Relaxed structures: Pm-3m ScPt(110) on Fm-3m Na2O(110)

3 cells of ScPt(110) on 2 of Na2O(110), with [1-11] along [001]; the film is strained by −3.9% and −3.9% in the plane and +4.2% along its normal. The learned potential PET-MAD placed the film on the substrate, for up to three pairs of terminations. DFT then relaxed up to 6 Å on each side of the interface, with the rest of the substrate held and the rest of the film rigid, and the same atoms of each slab alone.

The interface (40 Na, 20 O, 15 Pt and 15 Sc atoms), relaxed in r2SCAN+rVV10:
90
Lattice="0 5.461 0 -7.723 0 0 0 0 43.2" pbc="T T F"
Na -7.72 1.464 6.687
Na -3.859 1.464 6.687
Na -7.721 3.99 6.69
Na -3.86 3.99 6.69
O -5.791 2.729 6.842
O -1.929 2.729 6.842
O -3.861 5.46 8.578
O 0 5.46 8.578
Na -5.791 1.36 8.663
Na -1.93 1.36 8.663
Na -5.792 4.098 8.661
Na -1.931 4.098 8.661
Na -3.861 1.367 10.572
Na 0 1.367 10.572
O -5.791 2.73 10.59
O -1.929 2.73 10.59
Na -3.862 4.093 10.573
Na 0 4.093 10.573
O -3.862 0 12.492
O 0 0 12.492
Na -5.792 1.365 12.492
Na -1.931 1.365 12.492
Na -5.792 4.096 12.492
Na -1.931 4.096 12.492
Na -3.862 1.365 14.423
Na 0 1.365 14.423
O -5.792 2.731 14.423
O -1.931 2.731 14.423
Na -3.862 4.096 14.423
Na 0 4.096 14.423
O -3.862 0 16.354
O 0 0 16.354
Na -5.792 1.365 16.354
Na -1.931 1.365 16.354
Na -5.792 4.096 16.354
Na -1.931 4.096 16.354
Na -3.862 1.365 18.285
Na 0 1.365 18.285
O -5.792 2.731 18.285
O -1.931 2.731 18.285
Na -3.862 4.096 18.285
Na 0 4.096 18.285
O -3.871 0.001 20.228
Na -5.75 1.361 20.197
Na -1.967 1.357 20.207
Na -5.822 4.086 20.233
Na -1.901 4.092 20.226
O -7.712 5.457 20.224
Na -7.671 1.363 22.024
O -1.933 2.719 22.103
Na -3.879 4.149 22.113
Na -3.894 1.446 22.217
O -5.791 2.723 22.201
Na -7.711 4.017 22.274
Na -1.696 1.319 23.898
O -3.727 0.206 24.108
Na -6.062 1.3 24.241
Na -2.188 3.876 24.15
O -0.105 5.21 24.151
Na -5.508 4.064 24.38
Sc -3.534 0.656 26.054
Sc -0.327 4.91 26.107
Pt -0.956 2.108 26.568
Pt -3.434 3.395 26.842
Sc -6.021 2.451 27.215
Pt -5.713 5.207 27.246
Pt -2.12 0.092 28.355
Sc -1.787 2.805 29.019
Sc -7.353 0.479 29.251
Pt -4.376 1.6 29.388
Sc -4.365 4.332 29.361
Pt -6.901 3.253 29.581
Sc -3.076 0.558 31.721
Pt -0.502 1.468 31.721
Sc -5.65 2.378 31.721
Pt -3.076 3.288 31.721
Sc -0.502 4.198 31.721
Pt -5.65 5.109 31.721
Sc -6.943 0.549 34.077
Sc -1.794 2.37 34.077
Sc -4.368 4.19 34.077
Pt -4.37 1.462 34.176
Pt -6.944 3.282 34.176
Pt -1.796 5.102 34.176
Pt -0.509 1.458 36.257
Pt -3.083 3.279 36.257
Pt -5.657 5.099 36.257
Sc -3.084 0.55 36.591
Sc -5.659 2.37 36.591
Sc -0.51 4.191 36.591

The strained slab of Pm-3m ScPt(110) alone (15 Pt and 15 Sc atoms), relaxed in r2SCAN+rVV10:
30
Lattice="0 5.461 0 -7.723 0 0 0 0 23.04" pbc="T T F"
Sc -3.067 0.595 6.646
Sc -5.642 2.416 6.646
Sc -0.493 4.236 6.646
Pt -0.493 1.506 6.945
Pt -3.068 3.326 6.945
Pt -5.642 5.146 6.945
Sc -6.929 0.596 9.141
Pt -4.354 1.506 9.09
Sc -1.78 2.417 9.141
Pt -6.929 3.326 9.09
Sc -4.354 4.237 9.141
Pt -1.78 5.146 9.09
Sc -3.066 0.597 11.523
Pt -0.491 1.507 11.523
Sc -5.64 2.417 11.523
Pt -3.066 3.328 11.523
Sc -0.491 4.238 11.523
Pt -5.64 5.148 11.523
Sc -6.932 0.589 13.879
Sc -1.784 2.409 13.879
Sc -4.358 4.229 13.879
Pt -4.36 1.501 13.978
Pt -6.934 3.321 13.978
Pt -1.785 5.142 13.978
Pt -0.498 1.498 16.059
Pt -3.073 3.318 16.059
Pt -5.647 5.138 16.059
Sc -3.074 0.589 16.393
Sc -5.648 2.41 16.393
Sc -0.5 4.23 16.393
